Relaxed surfaces of LaRu3Ta2 (P4/mmm)

Miller indices refer to the conventional cell with roughly a = 3.2 Å, c = 10.8 Å. A slab's termination, or an adsorbate's site, needn't be the most stable one. Unless it was free, the lattice is the bulk crystal's, which may come from another functional.

A (001) slab with La beyond the crystal's formula (2 La, 3 Ru and 2 Ta atoms), relaxed in r2SCAN:
7
Lattice="3.1581 0 0 0 3.1581 0 0 0 26.4265" pbc="T T F"
La 0 0 7.95
Ru 1.579 1.579 10.162
Ta 0 0 11.568
Ru 1.579 1.579 13.213
Ta 0 0 14.858
Ru 1.579 1.579 16.265
La 0 0 18.476

A (001) slab (2 La, 6 Ru and 4 Ta atoms), relaxed in r2SCAN:
12
Lattice="4.4662 0 0 0 4.4662 0 0 0 26.4265" pbc="T T F"
La 0 0 8.214
Ru 2.233 0 10.146
Ru 0 2.233 10.146
Ta 2.233 2.233 11.501
Ta 0 0 11.602
Ru 2.233 0 13.213
Ru 0 2.233 13.213
Ta 2.233 2.233 14.825
Ta 0 0 14.926
Ru 2.233 0 16.28
Ru 0 2.233 16.28
La 2.233 2.233 18.212

A (001) slab with La2Ru beyond the crystal's formula (3 La, 4 Ru and 2 Ta atoms), relaxed in r2SCAN:
9
Lattice="3.1581 0 0 0 3.1581 0 0 0 29.7542" pbc="T T F"
La 0 0 7.581
Ru 1.579 1.579 9.565
Ta 0 0 11.161
Ru 1.579 1.579 12.558
La 0 0 14.877
Ru 1.579 1.579 17.196
Ta 0 0 18.593
Ru 1.579 1.579 20.189
La 0 0 22.173
